Computed properties of Ti8NiHg3 (P4/mmm)

Ti8NiHg3 was built from Ti8NiZn3 (P4/mmm; itself a constructed crystal) by replacing Zn by Hg.

We optimised the atoms and lattice with plane-wave r2SCAN in our DFT code, keeping the symmetry. We then ran the hybrid HSE06 (our DFT code) on the result. For comparison we relaxed it with PBEsol (our DFT code) and the machine-learned potential PET-OMat-S.

Computing times, on virtual CPUs of a shared AMD EPYC server
Method | k-points | One run
r2SCAN (our DFT code) | 11×11×2 | 1.8 min on 1 CPU
r2SCAN (VASP) | 11×11×2 | not given
PBEsol (our DFT code) | 11×11×2 | 75 s on 1 CPU
MS1 (VASP) | 11×11×2 | not given
r2SCAN+rVV10 (our DFT code) | 11×11×2 | 68 s on 1 CPU
HSE06 (our DFT code) | 10×10×2 | 84 s on 8 CPUs
HISS (our DFT code) | 10×10×2 | 92 s on 8 CPUs
PET-OMat-S | n/a | under 1 s on 1 CPU
One run is the wall time to compute the 12-atom cell from scratch, at fixed geometry with those k-points, plus any analysis of its bands, orbitals and charges, which differs between methods.

The properties listed below are for a state with no moment on Ni. HSE06 tends to make a metal's bands too wide and its moments too large, so a GGA is often nearer to measurement. The density of states is a broadened average over interpolated bands, and can be 20% or more from the value at the Fermi level itself.

Formation energy (eV/atom): r2SCAN gives −0.156, PBEsol gives −0.196, PET-OMat-S gives −0.140
Volume per atom (Å³): r2SCAN gives 17.20, PBEsol gives 16.74, PET-OMat-S gives 17.51
Bulk modulus (GPa): PBEsol gives 126, PET-OMat-S gives 107
Density of states within 0.4 eV of E_F (states/eV per atom): r2SCAN gives 0.88, HSE06 gives 0.63, PBEsol gives 0.90
Shear modulus (GPa): PBEsol gives 45, PET-OMat-S gives 39
Debye temperature from elasticity (K): PBEsol gives 299, PET-OMat-S gives 281
Highest phonon at Γ (cm⁻¹): PBEsol gives 297, PET-OMat-S gives 288

It has no band gap in r2SCAN, and the states at the Fermi level are mainly Ti d. It has none in HSE06 or HISS either.

At 0 K, PBEsol finds no imaginary vibration at the zone centre.

The crystal is tetragonal (P4/mmm). Its primitive cell in extended XYZ format, in Å:
12
Lattice="2.9336 0 0 0 2.9336 0 0 0 23.9772" pbc="T T T"
Ti 0 0 3.474
Ti 0 0 20.503
Ti 0 0 7.845
Ti 0 0 16.132
Ti 1.467 1.467 1.568
Ti 1.467 1.467 22.409
Ti 1.467 1.467 9.778
Ti 1.467 1.467 14.199
Ni 0 0 0
Hg 0 0 11.989
Hg 1.467 1.467 5.654
Hg 1.467 1.467 18.323